Relaxed surfaces of TmNi2Ge2 (I4/mmm)

Miller indices refer to the conventional cell with roughly a = 4.0 Å, c = 9.7 Å. A slab's termination, or an adsorbate's site, needn't be the most stable one. Unless it was free, the lattice is the bulk crystal's, which may come from another functional.

A (103) slab (6 Ge, 6 Ni and 3 Tm atoms), relaxed in RPBE:
15
Lattice="4.0863 0 0 -2.0432 7.8565 0 0 0 21.6906" pbc="T T F"
Ge 0.001 6.873 7.864
Ni 2.044 1.381 8.093
Ge 0.001 2.425 8.342
Tm 2.043 4.737 8.55
Ni 2.044 7.792 8.791
Ni 0 6.21 10.184
Ge 0 3.817 10.601
Tm 2.043 1.48 10.845
Ge 2.043 7 11.089
Ni 2.043 4.608 11.507
Ni -0.001 3.026 12.899
Tm 0 6.08 13.141
Ge -0.001 0.536 13.348
Ni 2.042 1.58 13.598
Ge 2.042 3.944 13.826

A (103) slab with N added as an adsorbate (12 Ge, 1 N, 12 Ni and 6 Tm atoms), relaxed in RPBE with the first 16 atoms held:
31
Lattice="2.0432 7.8565 0 -8.1726 0 0 0 0 21.6906" pbc="T T F"
Ge -4.086 6.873 6.614
Ge 0.001 6.873 6.614
Ni -6.129 1.381 6.843
Ni -2.042 1.381 6.843
Ge -4.085 2.425 7.092
Ge 0.001 2.425 7.092
Tm -6.129 4.737 7.3
Tm -2.043 4.737 7.3
Ni -6.129 7.792 7.541
Ni -2.042 7.792 7.541
Ni -4.086 6.21 8.934
Ni 0 6.21 8.934
Ge -4.086 3.817 9.351
Ge 0 3.817 9.351
Tm -6.129 1.48 9.595
Tm -2.043 1.48 9.595
Ge -6.131 7.015 9.794
Ge -2.038 6.988 9.855
Ni -6.127 4.584 10.205
Ni -2.049 4.609 10.265
Ni -4.071 3 11.608
Ni -0.041 3.107 11.62
Ge -0.023 0.723 11.907
Ge -4.056 0.52 12.082
Tm 0.161 6.124 12.081
Tm -4.234 6.153 12.075
Ni -6.108 1.509 12.369
Ni -2.062 1.621 12.373
Ge -6.125 3.804 12.56
Ge -2.07 3.977 12.58
N -6.114 5.598 13.043

A (103) slab with N added as an adsorbate (12 Ge, 1 N, 12 Ni and 6 Tm atoms), relaxed in RPBE with the first 16 atoms held:
31
Lattice="2.0432 7.8565 0 -8.1726 0 0 0 0 21.6906" pbc="T T F"
Ge -4.086 6.873 6.614
Ge 0.001 6.873 6.614
Ni -6.129 1.381 6.843
Ni -2.042 1.381 6.843
Ge -4.085 2.425 7.092
Ge 0.001 2.425 7.092
Tm -6.129 4.737 7.3
Tm -2.043 4.737 7.3
Ni -6.129 7.792 7.541
Ni -2.042 7.792 7.541
Ni -4.086 6.21 8.934
Ni 0 6.21 8.934
Ge -4.086 3.817 9.351
Ge 0 3.817 9.351
Tm -6.129 1.48 9.595
Tm -2.043 1.48 9.595
Ge -6.133 6.99 9.757
Ge -2.035 7.002 9.826
Ni -2.046 4.62 10.21
Ni -6.124 4.576 10.419
Ni -4.083 2.899 11.592
Ni -0.044 3.007 11.597
Ge -0.042 0.631 11.894
Tm 0.051 6.069 11.945
Tm -4.125 6.115 11.95
Ge -4.042 0.465 12.106
Ni -6.123 1.363 12.374
Ni -2.054 1.552 12.394
Ge -2.076 3.901 12.524
N -6.111 5.479 12.575
Ge -6.145 3.62 12.695

A (103) slab with O added as an adsorbate (12 Ge, 12 Ni, 1 O and 6 Tm atoms), relaxed in RPBE with the first 16 atoms held:
31
Lattice="2.0432 7.8565 0 -8.1726 0 0 0 0 21.6906" pbc="T T F"
Ge -4.086 6.873 6.614
Ge 0.001 6.873 6.614
Ni -6.129 1.381 6.843
Ni -2.042 1.381 6.843
Ge -4.085 2.425 7.092
Ge 0.001 2.425 7.092
Tm -6.129 4.737 7.3
Tm -2.043 4.737 7.3
Ni -6.129 7.792 7.541
Ni -2.042 7.792 7.541
Ni -4.086 6.21 8.934
Ni 0 6.21 8.934
Ge -4.086 3.817 9.351
Ge 0 3.817 9.351
Tm -6.129 1.48 9.595
Tm -2.043 1.48 9.595
Ge -2.044 6.987 9.82
Ge -6.126 6.982 9.869
Ni -2.04 4.555 10.217
Ni -6.137 4.606 10.28
Ni 0.009 3.051 11.643
Ni -4.117 3.15 11.65
Ge -4.106 0.747 11.891
Ge 0.042 0.53 12.083
Tm -3.872 6.135 12.091
Tm -0.208 6.157 12.095
Ni -2.012 1.5 12.423
Ni -6.148 1.673 12.354
Ge -2.041 3.821 12.514
Ge -6.153 4.04 12.609
O -2.031 5.649 13.211

A (103) slab with O added as an adsorbate (12 Ge, 12 Ni, 1 O and 6 Tm atoms), relaxed in RPBE with the first 16 atoms held:
31
Lattice="2.0432 7.8565 0 -8.1726 0 0 0 0 21.6906" pbc="T T F"
Ge -4.086 6.873 6.614
Ge 0.001 6.873 6.614
Ni -6.129 1.381 6.843
Ni -2.042 1.381 6.843
Ge -4.085 2.425 7.092
Ge 0.001 2.425 7.092
Tm -6.129 4.737 7.3
Tm -2.043 4.737 7.3
Ni -6.129 7.792 7.541
Ni -2.042 7.792 7.541
Ni -4.086 6.21 8.934
Ni 0 6.21 8.934
Ge -4.086 3.817 9.351
Ge 0 3.817 9.351
Tm -6.129 1.48 9.595
Tm -2.043 1.48 9.595
Ge -2.044 7.005 9.792
Ge -6.127 6.974 9.862
Ni -6.134 4.569 10.305
Ni -2.045 4.591 10.293
Ni 0.026 3.149 11.654
Ni -4.104 3.264 11.711
Ge 0.062 0.6 12.039
Ge -4.108 0.809 12.045
Tm -3.908 6.256 12.074
Tm -0.185 6.26 12.085
Ni -1.986 1.58 12.271
Ni -6.142 1.801 12.295
Ge -2.013 3.858 12.601
Ge -6.15 4.172 12.676
O -2.056 6.886 12.999
